Relaxed crystal structures

GaSCl (R3m), relaxed in HSE06+D3:
{"group": "R3m", "cell": {"a": 3.621, "c": 18.155}, "sites": [["Ga", "3a", 0, 0, 0], ["S", "3a", 0, 0, 0.6126], ["Cl", "3a", 0, 0, 0.1168]]}

InSBr (R3m), relaxed in HSE06+D3:
{"group": "R3m", "cell": {"a": 3.915, "c": 19.206}, "sites": [["In", "3a", 0, 0, 0], ["S", "3a", 0, 0, 0.6118], ["Br", "3a", 0, 0, 0.1273]]}

GaSBr (R3m), relaxed in HSE06+D3:
{"group": "R3m", "cell": {"a": 3.653, "c": 18.865}, "sites": [["Ga", "3a", 0, 0, 0], ["S", "3a", 0, 0, 0.6147], ["Br", "3a", 0, 0, 0.1196]]}

InSCl (R3m), relaxed in HSE06+D3:
{"group": "R3m", "cell": {"a": 3.765, "c": 17.394}, "sites": [["In", "3a", 0, 0, 0], ["S", "3a", 0, 0, 0.2642], ["Cl", "3a", 0, 0, 0.7621]]}

ScSBr (R3m), relaxed in HSE06+D3:
{"group": "R3m", "cell": {"a": 3.724, "c": 17.957}, "sites": [["Sc", "3a", 0, 0, 0], ["S", "3a", 0, 0, 0.266], ["Br", "3a", 0, 0, 0.7634]]}

YSI (R3m), relaxed in HSE06+D3:
{"group": "R3m", "cell": {"a": 4.103, "c": 18.891}, "sites": [["Y", "3a", 0, 0, 0], ["S", "3a", 0, 0, 0.2734], ["I", "3a", 0, 0, 0.7749]]}

SbSCl (R3m), relaxed in r2SCAN+rVV10:
{"group": "R3m", "cell": {"a": 3.895, "c": 18.266}, "sites": [["Sb", "3a", 0, 0, 0], ["S", "3a", 0, 0, 0.2564], ["Cl", "3a", 0, 0, 0.7636]]}

InOCl (R3m), relaxed in r2SCAN+rVV10:
{"group": "R3m", "cell": {"a": 3.467, "c": 15.329}, "sites": [["In", "3a", 0, 0, 0], ["O", "3a", 0, 0, 0.2919], ["Cl", "3a", 0, 0, 0.7839]]}

InSBr (R3m), relaxed in HSE06+D3:
{"group": "R3m", "cell": {"a": 3.805, "c": 18.101}, "sites": [["In", "3a", 0, 0, 0], ["S", "3a", 0, 0, 0.2674], ["Br", "3a", 0, 0, 0.7673]]}
